Relaxed structures from a DFT study of As on N's site at the threading screw (c-type) dislocation in GaN (P63mc)

They can include metastable forms and reference structures, such as a clean host or a free molecule. Learned potentials proposed many of the starting structures, and made any amorphous part.

The defect in the dipole's cell (AsGa336N335), relaxed in r2SCAN:
672
Lattice="17.5781 -19.2567 2.5678 20.6375 19.2567 -2.5087 0 0 10.3674" pbc="T T T"
N 15.385 13.297 -1.406
N 16.969 10.532 -1.345
N 23.317 10.561 -1.3
N 24.9 13.329 -1.289
N 20.144 10.549 -1.244
N 18.555 13.307 -1.194
N 21.728 13.321 -1.16
N 23.299 16.092 -0.988
Ga 13.75 8.697 -0.925
Ga 26.521 8.731 -0.88
N 20.126 16.08 -0.946
Ga 15.347 11.45 -0.811
Ga 15.342 5.949 -0.662
Ga 24.922 5.985 -0.669
Ga 16.941 8.701 -0.688
Ga 23.33 8.726 -0.663
Ga 24.927 11.478 -0.728
Ga 20.136 8.715 -0.598
Ga 18.539 11.454 -0.622
Ga 21.734 11.468 -0.596
Ga 16.94 14.199 -0.58
Ga 18.539 5.964 -0.51
Ga 21.73 5.979 -0.509
Ga 20.133 14.209 -0.46
Ga 23.325 14.221 -0.507
Ga 16.949 3.214 -0.327
Ga 20.136 3.227 -0.276
Ga 23.316 3.248 -0.34
N 4.251 3.242 -0.248
Ga 18.528 16.954 -0.241
Ga 21.712 16.963 -0.221
Ga 12.196 0.464 0.02
Ga 15.379 0.469 -0.008
Ga 18.555 0.472 0.006
Ga 21.712 0.484 0.016
Ga 24.82 0.524 0.006
N 32.829 3.288 0.037
N 7.496 3.23 0.059
N 9.264 0.39 0.235
Ga 2.637 2.289 0.236
Ga 23.373 -2.266 0.377
Ga 5.83 2.287 0.355
Ga 34.454 2.273 0.407
Ga 13.823 -2.281 0.483
N 9.052 5.948 0.499
N 31.229 5.995 0.498
Ga 26.55 -2.247 0.595
N 29.515 3.329 0.702
N 10.619 8.7 0.688
N 29.653 8.746 0.748
Ga 24.973 -5.024 0.773
N 8.949 -3.143 0.779
Ga 31.242 2.549 0.844
N 10.738 3.214 0.806
N 7.432 -5.923 0.924
Ga 12.243 -5.019 0.912
Ga 10.634 -2.241 0.94
Ga 9.05 2.385 0.872
Ga 7.394 5.032 0.871
Ga 32.897 5.085 0.873
N 28.029 6.014 0.942
N 12.22 5.943 0.967
N 13.792 8.694 1.031
Ga 10.651 -7.766 1.148
Ga 26.566 -7.788 1.07
N 31.381 -3.164 1.121
Ga 8.985 7.777 1.144
N 26.473 8.751 1.075
N 15.393 11.434 1.142
Ga 28.153 -5.001 1.164
N 24.896 11.504 1.227
N 5.817 -3.163 1.318
N 26.475 3.185 1.344
N 15.37 5.919 1.295
N 24.894 5.962 1.286
N 16.964 8.684 1.266
N 23.311 8.724 1.291
N 18.556 11.458 1.33
Ga 29.739 -7.793 1.431
Ga 9.064 -4.981 1.367
N 13.797 3.137 1.436
Ga 10.582 5.023 1.388
Ga 29.675 5.118 1.353
N 18.549 5.933 1.445
N 21.724 5.95 1.445
N 20.138 8.705 1.355
N 21.726 11.48 1.357
N 16.984 14.214 1.372
N 23.311 14.255 1.448
Ga 7.479 -7.767 1.505
N 34.533 -3.179 1.508
Ga 29.757 -2.173 1.516
Ga 12.163 7.785 1.53
N 20.143 14.234 1.492
N 16.967 3.166 1.63
N 23.321 3.189 1.617
Ga 28.1 7.837 1.561
Ga 13.757 10.532 1.635
Ga 31.329 -5.036 1.655
N 7.165 -0.37 1.664
N 28.237 0.372 1.68
N 20.146 3.181 1.68
Ga 26.519 10.579 1.723
N 18.558 16.992 1.713
N 21.719 17.002 1.733
Ga 5.879 -5.029 1.788
N 4.171 -0.391 1.809
Ga 28.111 2.315 1.842
Ga 26.518 5.067 1.826
Ga 15.346 7.78 1.834
Ga 15.373 13.248 1.826
Ga 7.399 -2.251 1.891
N 1.039 -0.411 1.859
N 32.962 -0.384 1.927
N 36.099 -0.412 1.928
N 15.409 0.396 1.948
Ga 13.749 5.027 1.865
Ga 24.926 7.817 1.855
Ga 16.952 10.522 1.885
Ga 23.334 10.562 1.93
Ga 24.93 13.323 1.94
N 12.249 0.291 1.975
N 18.579 0.42 1.961
N 21.757 0.428 1.973
N 24.939 0.429 1.964
Ga 18.543 7.789 1.995
Ga 21.736 7.806 2.003
Ga 20.142 10.544 1.986
Ga 18.549 13.279 2.035
N 29.48 -0.293 2.116
Ga 12.227 2.22 2.053
Ga 16.947 5.042 2.095
Ga 23.33 5.064 2.088
Ga 21.737 13.301 2.069
Ga 4.254 -2.279 2.191
Ga 32.918 -2.304 2.155
N 2.623 2.352 2.192
Ga 20.141 5.052 2.163
Ga 23.327 16.058 2.24
N 15.398 -16.025 2.323
N 18.614 -16.02 2.257
N 17.013 -2.335 2.278
N 20.203 -2.325 2.26
N 23.406 -2.321 2.337
Ga 8.807 0.346 2.309
Ga 15.377 2.289 2.316
Ga 24.927 2.325 2.292
N 5.807 2.381 2.304
Ga 20.136 16.038 2.281
N 13.835 -2.359 2.434
Ga 18.558 2.301 2.397
Ga 21.743 2.311 2.398
N 34.448 2.35 2.366
N 17.006 -13.285 2.511
N 20.214 -13.283 2.513
N 18.612 -5.069 2.484
N 21.809 -5.064 2.529
N 18.61 -10.547 2.609
N 17.013 -7.807 2.632
N 20.212 -7.807 2.615
N 15.419 -5.077 2.586
N 26.641 -2.347 2.571
Ga 2.611 0.462 2.594
Ga 5.722 0.475 2.587
N 13.811 -13.259 2.665
N 23.426 -13.29 2.69
N 15.411 -10.54 2.69
N 21.815 -10.547 2.683
N 23.412 -7.804 2.75
N 25.006 -5.055 2.728
Ga 16.999 -0.452 2.7
Ga 20.171 -0.444 2.703
Ga 23.349 -0.432 2.734
Ga 26.54 -0.434 2.72
Ga 34.528 0.447 2.721
Ga 37.677 0.453 2.677
Ga 31.388 0.559 2.674
Ga 17.021 -16.971 2.811
N 13.815 -7.809 2.8
Ga 13.843 -0.457 2.753
N 8.965 2.272 2.828
N 31.228 2.47 2.756
N 7.422 5.06 2.825
N 32.855 5.102 2.827
N 25.015 -10.554 2.911
N 12.204 -10.524 2.921
N 12.232 -5.086 2.864
N 10.679 -2.419 2.9
N 26.6 -7.805 3.025
Ga 18.612 -3.2 2.977
Ga 21.797 -3.191 3.01
Ga 4.205 3.213 2.978
Ga 15.423 -14.221 3.137
Ga 18.611 -14.219 3.065
Ga 21.795 -14.22 3.149
N 10.61 -7.763 3.105
N 28.202 -5.071 3.12
Ga 15.442 -3.207 3.068
Ga 10.717 -0.533 3.108
N 9.031 7.764 3.102
Ga 17.019 -11.467 3.243
Ga 20.203 -11.465 3.241
Ga 17.028 -5.957 3.205
Ga 20.207 -5.951 3.18
Ga 24.995 -3.171 3.176
Ga 15.434 -8.71 3.347
Ga 18.614 -8.711 3.258
Ga 21.796 -8.708 3.32
Ga 23.387 -5.945 3.304
N 9.011 -4.986 3.328
Ga 7.378 3.18 3.271
Ga 32.908 3.23 3.276
N 10.627 4.97 3.349
N 29.626 5.073 3.306
Ga 23.384 -11.469 3.4
Ga 13.838 -11.446 3.399
N 29.786 -7.805 3.388
Ga 13.854 -5.968 3.387
Ga 12.302 -3.237 3.367
Ga 24.973 -8.715 3.53
N 7.432 -7.746 3.462
N 29.942 -2.48 3.474
N 12.205 7.75 3.488
N 28.064 7.814 3.517
Ga 12.241 -8.692 3.578
Ga 26.556 -5.956 3.586
N 31.422 -5.101 3.604
N 13.793 10.522 3.591
Ga 10.652 -11.44 3.697
Ga 10.656 -5.927 3.732
N 5.846 -4.976 3.746
Ga 28.194 -3.237 3.666
Ga 8.979 5.924 3.723
Ga 31.294 5.964 3.726
N 26.487 10.573 3.679
N 27.955 2.274 3.789
N 13.796 4.985 3.822
N 26.462 5.053 3.782
N 15.378 7.761 3.789
N 24.896 7.807 3.809
N 16.97 10.529 3.838
N 15.386 13.289 3.779
Ga 9.063 -8.681 3.911
Ga 28.15 -8.717 3.858
N 7.431 -2.168 3.85
Ga 29.621 3.242 3.901
N 18.555 7.777 3.948
Ga 10.572 8.695 3.915
N 20.144 10.548 3.939
N 23.316 10.563 3.883
N 24.898 13.332 3.896
Ga 29.752 -5.973 4.011
Ga 9.081 -3.161 3.984
N 12.241 2.177 3.997
Ga 10.564 3.138 3.999
N 16.966 5.011 4.05
N 23.304 5.042 4.042
N 21.727 7.795 3.956
Ga 29.702 8.731 3.976
N 18.557 13.303 3.988
N 21.728 13.322 4.024
N 33.006 -2.289 4.094
N 4.258 -2.231 4.147
Ga 29.718 -0.695 4.129
N 20.139 5.028 4.116
Ga 7.479 -5.924 4.152
N 24.871 2.29 4.243
Ga 12.153 5.93 4.195
Ga 28.1 5.993 4.181
N 20.125 16.08 4.237
N 23.298 16.093 4.196
N 15.381 2.247 4.27
Ga 13.75 8.694 4.259
Ga 26.517 8.739 4.307
Ga 31.409 -3.323 4.364
N 18.555 2.266 4.351
N 21.723 2.277 4.351
Ga 15.348 11.444 4.374
Ga 5.899 -3.173 4.544
N 2.65 0.503 4.546
N 5.851 0.537 4.519
Ga 15.343 5.948 4.522
Ga 24.918 5.991 4.515
Ga 16.942 8.699 4.496
Ga 23.328 8.729 4.521
Ga 24.925 11.481 4.457
N 31.322 0.402 4.629
N 37.683 0.492 4.63
Ga 26.501 3.263 4.577
Ga 20.136 8.714 4.586
Ga 18.54 11.451 4.56
Ga 21.733 11.468 4.588
Ga 16.943 14.192 4.6
Ga 34.54 -3.244 4.738
N 13.774 -0.507 4.709
N 16.972 -0.49 4.654
N 20.149 -0.482 4.656
N 23.299 -0.479 4.685
N 26.374 -0.487 4.675
N 34.517 0.488 4.667
Ga 13.741 3.2 4.659
Ga 18.539 5.962 4.674
Ga 21.73 5.979 4.675
Ga 20.133 14.208 4.722
Ga 23.325 14.222 4.677
N 17.011 -16.915 4.769
Ga 23.318 3.246 4.846
N 18.596 -3.226 4.932
Ga 7.508 -0.402 4.904
Ga 27.977 0.523 4.863
N 4.25 3.24 4.935
Ga 16.95 3.214 4.857
Ga 20.139 3.226 4.908
Ga 18.526 16.948 4.945
N 18.606 -14.173 5.02
N 15.391 -3.23 5.024
N 21.798 -3.224 4.966
Ga 4.262 -0.449 5.043
Ga 21.71 16.963 4.962
N 15.408 -14.174 5.093
N 21.802 -14.167 5.102
N 20.209 -5.964 5.134
N 25.005 -3.222 5.136
Ga 1.065 -0.462 5.088
Ga 32.909 -0.518 5.052
N 10.464 -0.404 5.088
N 17.007 -11.439 5.197
N 20.208 -11.438 5.194
N 18.609 -8.702 5.211
N 17.004 -5.964 5.159
Ga 36.101 -0.481 5.159
Ga 12.196 0.464 5.204
Ga 15.381 0.469 5.176
Ga 18.561 0.472 5.189
Ga 21.726 0.485 5.201
Ga 24.868 0.513 5.173
N 7.495 3.229 5.242
N 32.84 3.227 5.217
N 15.406 -8.699 5.301
N 21.812 -8.706 5.274
N 13.796 -5.958 5.344
N 23.413 -5.968 5.26
N 12.166 -3.203 5.33
N 23.409 -11.452 5.354
N 13.808 -11.43 5.354
N 9.263 0.39 5.419
Ga 2.636 2.288 5.42
Ga 15.426 -16.053 5.545
Ga 18.607 -16.048 5.485
N 12.2 -8.693 5.535
N 25.01 -8.725 5.486
N 26.607 -5.975 5.545
Ga 17.005 -2.282 5.507
Ga 20.19 -2.278 5.487
Ga 5.829 2.287 5.538
N 28.214 -3.213 5.622
Ga 23.373 -2.266 5.561
Ga 34.476 2.26 5.594
Ga 17.016 -13.298 5.74
Ga 20.196 -13.295 5.743
N 10.609 -11.447 5.654
N 10.591 -5.929 5.691
Ga 18.609 -5.033 5.714
Ga 13.824 -2.28 5.667
N 9.052 5.947 5.682
N 31.237 5.969 5.682
Ga 18.609 -10.542 5.839
N 28.197 -8.733 5.815
Ga 20.203 -7.787 5.845
Ga 15.426 -5.034 5.817
Ga 21.794 -5.03 5.758
Ga 26.549 -2.241 5.776
Ga 31.274 2.256 5.824
N 29.588 3.213 5.841
Ga 13.843 -13.285 5.9
Ga 23.377 -13.303 5.917
Ga 15.429 -10.538 5.923
Ga 21.793 -10.544 5.912
N 9.021 -8.69 5.867
Ga 17.02 -7.787 5.864
N 10.619 8.697 5.871
N 29.659 8.734 5.932
Ga 13.835 -7.784 6.031
Ga 23.387 -7.79 5.978
N 29.793 -5.963 5.97
Ga 24.973 -5.024 5.954
N 8.948 -3.142 5.963
N 10.738 3.213 5.99
Ga 24.976 -10.559 6.139
Ga 12.242 -10.533 6.15
N 7.431 -5.92 6.108
Ga 12.244 -5.018 6.096
Ga 10.634 -2.24 6.124
Ga 9.05 2.385 6.056
Ga 7.393 5.03 6.055
Ga 32.88 5.026 6.06
N 28.069 5.967 6.135
N 12.221 5.941 6.151
N 13.793 8.691 6.215
Ga 10.651 -7.763 6.333
Ga 26.561 -7.797 6.252
Ga 28.135 -5.037 6.343
N 31.4 -3.194 6.289
Ga 8.984 7.775 6.328
N 26.487 8.733 6.261
N 15.393 11.434 6.327
N 16.965 8.683 6.45
N 24.902 11.497 6.411
N 5.816 -3.162 6.502
N 26.504 3.17 6.536
Ga 29.717 5.019 6.518
N 15.371 5.918 6.479
N 24.905 5.954 6.47
N 20.141 8.701 6.539
N 23.316 8.719 6.475
N 18.56 11.452 6.513
N 21.73 11.476 6.541
Ga 29.74 -7.798 6.615
Ga 9.064 -4.98 6.551
Ga 29.706 -2.3 6.594
N 13.798 3.136 6.62
Ga 10.582 5.022 6.571
N 18.551 5.931 6.629
N 21.73 5.946 6.629
N 16.992 14.196 6.552
N 23.314 14.252 6.631
Ga 7.478 -7.764 6.689
N 34.539 -3.189 6.692
Ga 12.163 7.783 6.714
Ga 28.116 7.807 6.742
N 20.146 14.23 6.676
N 7.164 -0.37 6.848
N 28.205 0.364 6.815
N 16.969 3.165 6.814
N 23.33 3.183 6.802
Ga 13.757 10.53 6.819
Ga 31.331 -5.049 6.852
N 20.15 3.18 6.864
Ga 26.525 10.568 6.906
N 18.563 16.985 6.9
N 21.724 17.001 6.916
Ga 5.878 -5.028 6.972
N 1.029 -0.411 7.042
N 4.168 -0.39 6.992
N 32.886 -0.406 7.02
Ga 28.143 2.288 7.025
Ga 13.75 5.026 7.049
Ga 26.532 5.053 7.01
Ga 15.347 7.779 7.018
Ga 24.932 7.809 7.038
Ga 15.37 13.25 7.01
Ga 7.399 -2.25 7.075
N 36.074 -0.418 7.115
N 29.483 -0.335 7.076
N 15.409 0.396 7.131
N 18.582 0.42 7.144
N 24.967 0.407 7.138
Ga 16.952 10.522 7.069
Ga 23.337 10.558 7.113
Ga 24.933 13.318 7.124
N 12.249 0.29 7.159
N 21.764 0.427 7.156
Ga 12.228 2.22 7.237
Ga 18.545 7.788 7.178
Ga 21.74 7.802 7.187
Ga 20.145 10.539 7.17
Ga 18.556 13.269 7.22
Ga 32.918 -2.319 7.305
Ga 16.948 5.041 7.279
Ga 20.144 5.051 7.347
Ga 23.337 5.059 7.272
Ga 21.741 13.298 7.253
N 18.615 -16.021 7.441
Ga 4.253 -2.278 7.375
N 20.202 -2.326 7.443
N 2.621 2.352 7.376
Ga 23.331 16.055 7.423
N 15.406 -16.026 7.503
N 17.013 -2.336 7.462
N 23.401 -2.326 7.52
Ga 8.806 0.346 7.494
Ga 15.378 2.288 7.5
Ga 24.938 2.308 7.467
N 5.806 2.381 7.487
Ga 20.142 16.033 7.466
N 13.835 -2.36 7.618
Ga 18.56 2.301 7.581
Ga 21.747 2.309 7.582
N 34.446 2.336 7.553
N 17.004 -13.287 7.695
N 20.213 -13.285 7.697
N 18.611 -5.07 7.668
N 21.806 -5.065 7.713
N 18.608 -10.548 7.793
N 17.011 -7.811 7.816
N 20.21 -7.808 7.799
N 15.418 -5.078 7.77
N 26.628 -2.358 7.757
Ga 31.299 0.446 7.759
Ga 2.606 0.462 7.777
Ga 5.72 0.475 7.77
N 31.249 2.364 7.804
N 13.797 -13.284 7.855
N 23.424 -13.293 7.874
N 15.406 -10.548 7.876
N 21.814 -10.549 7.866
N 23.409 -7.808 7.933
N 25 -5.063 7.91
Ga 13.843 -0.458 7.937
Ga 17 -0.452 7.883
Ga 20.174 -0.445 7.886
Ga 23.358 -0.435 7.912
Ga 34.476 0.431 7.868
Ga 37.663 0.452 7.855
Ga 17.022 -16.974 7.995
N 13.813 -7.812 7.985
N 12.232 -5.088 8.048
Ga 26.557 -0.447 7.954
N 8.965 2.272 8.012
N 7.422 5.06 8.008
N 32.847 5.069 8.013
N 25.012 -10.561 8.094
N 12.202 -10.533 8.106
N 10.68 -2.42 8.084
Ga 18.609 -14.221 8.249
N 26.592 -7.823 8.207
Ga 18.611 -3.201 8.161
Ga 21.794 -3.192 8.195
Ga 4.204 3.213 8.162
Ga 15.423 -14.226 8.323
Ga 21.793 -14.221 8.332
N 10.611 -7.768 8.29
N 28.178 -5.124 8.3
Ga 15.442 -3.208 8.252
Ga 10.717 -0.533 8.291
N 9.031 7.765 8.286
Ga 17.017 -11.47 8.427
Ga 20.201 -11.466 8.425
Ga 18.613 -8.712 8.442
Ga 17.026 -5.959 8.389
Ga 20.204 -5.953 8.364
Ga 24.983 -3.179 8.36
Ga 32.858 3.178 8.426
Ga 15.431 -8.716 8.531
Ga 21.793 -8.71 8.504
Ga 23.382 -5.949 8.487
N 9.012 -4.989 8.512
N 29.879 -2.613 8.528
Ga 7.378 3.18 8.455
N 10.627 4.971 8.533
N 29.639 5.015 8.481
Ga 13.831 -11.464 8.583
Ga 23.381 -11.473 8.584
N 7.435 -7.752 8.646
N 29.787 -7.811 8.571
Ga 13.853 -5.971 8.571
Ga 12.302 -3.238 8.55
Ga 24.966 -8.724 8.715
N 12.204 7.751 8.672
N 28.071 7.796 8.697
Ga 12.24 -8.7 8.762
Ga 26.535 -5.982 8.778
N 31.418 -5.09 8.803
N 13.792 10.526 8.775
Ga 10.653 -11.463 8.88
Ga 10.656 -5.93 8.915
N 5.848 -4.979 8.93
Ga 28.142 -3.31 8.858
Ga 8.979 5.925 8.907
Ga 31.289 5.945 8.903
N 26.49 10.567 8.861
Ga 28.149 -8.721 9.041
N 7.432 -2.17 9.034
Ga 29.369 -0.875 8.979
N 27.97 2.231 8.999
N 13.795 4.985 9.006
N 26.465 5.036 8.965
N 15.377 7.762 8.973
N 24.899 7.801 8.992
Ga 9.065 -8.691 9.094
Ga 29.636 3.189 9.11
N 18.554 7.779 9.131
N 21.727 7.795 9.139
Ga 10.572 8.697 9.099
Ga 29.751 -5.981 9.196
Ga 9.082 -3.163 9.167
N 12.24 2.177 9.181
Ga 10.564 3.138 9.182
N 16.965 5.012 9.233
N 23.304 5.042 9.224
Ga 29.703 8.724 9.158
Ga 7.481 -5.928 9.335
N 33.026 -2.321 9.256
N 4.261 -2.232 9.33
N 20.138 5.029 9.3
N 24.863 2.283 9.419
Ga 12.153 5.931 9.378
Ga 28.106 5.972 9.355
Ga 31.374 -3.286 9.548
N 15.38 2.248 9.454
N 18.553 2.266 9.535
N 21.72 2.278 9.535
Ga 5.901 -3.175 9.727
N 2.659 0.504 9.728
N 5.855 0.537 9.702
N 16.969 -0.49 9.837
N 20.14 -0.484 9.839
N 34.567 0.491 9.826
N 37.706 0.497 9.808
Ga 13.74 3.2 9.842
Ga 26.5 3.246 9.757
Ga 34.552 -3.275 9.917
N 13.773 -0.508 9.892
N 23.275 -0.483 9.862
N 26.309 -0.492 9.921
N 17.007 -16.917 9.952
N 18.594 -3.227 10.116
Ga 7.51 -0.402 10.087
As 31.042 0.343 10.131
Ga 27.943 0.481 10.082
N 18.604 -14.175 10.203
N 15.39 -3.231 10.208
N 21.796 -3.226 10.151
Ga 4.267 -0.449 10.226
N 15.405 -14.183 10.278
N 21.801 -14.167 10.286
N 17.003 -5.966 10.343
N 20.208 -5.966 10.318
N 25.003 -3.23 10.32
Ga 33.087 -0.607 10.29
Ga 1.079 -0.463 10.271
Ga 36.142 -0.48 10.338
N 10.465 -0.404 10.271
N 17.005 -11.442 10.381
N 20.207 -11.439 10.378
N 18.608 -8.704 10.395
N 23.413 -5.969 10.444
N 23.409 -11.451 10.538
N 13.804 -11.441 10.537
N 15.404 -8.703 10.485
N 21.812 -8.707 10.458
N 13.795 -5.961 10.527
N 12.166 -3.204 10.514
Ga 15.417 -16.063 10.732
Ga 18.603 -16.05 10.669
N 12.199 -8.699 10.719
N 25.013 -8.722 10.672
N 26.615 -5.962 10.737
Ga 17.004 -2.283 10.691
Ga 20.188 -2.279 10.671
N 10.608 -11.462 10.837
N 28.25 -3.167 10.819
Ga 17.013 -13.302 10.923
Ga 20.195 -13.296 10.926
N 10.591 -5.932 10.874
Ga 18.609 -5.034 10.898
Ga 21.794 -5.031 10.942
Ga 18.608 -10.544 11.023
N 9.021 -8.696 11.05
N 28.198 -8.731 10.999
Ga 17.019 -7.789 11.047
Ga 20.203 -7.788 11.029
Ga 15.425 -5.036 11
Ga 13.833 -13.301 11.076
Ga 23.377 -13.303 11.101
Ga 15.425 -10.544 11.104
Ga 21.792 -10.544 11.096
Ga 13.833 -7.787 11.215
Ga 23.387 -7.79 11.162
N 29.793 -5.959 11.153
Ga 24.978 -10.557 11.323
Ga 12.239 -10.541 11.331
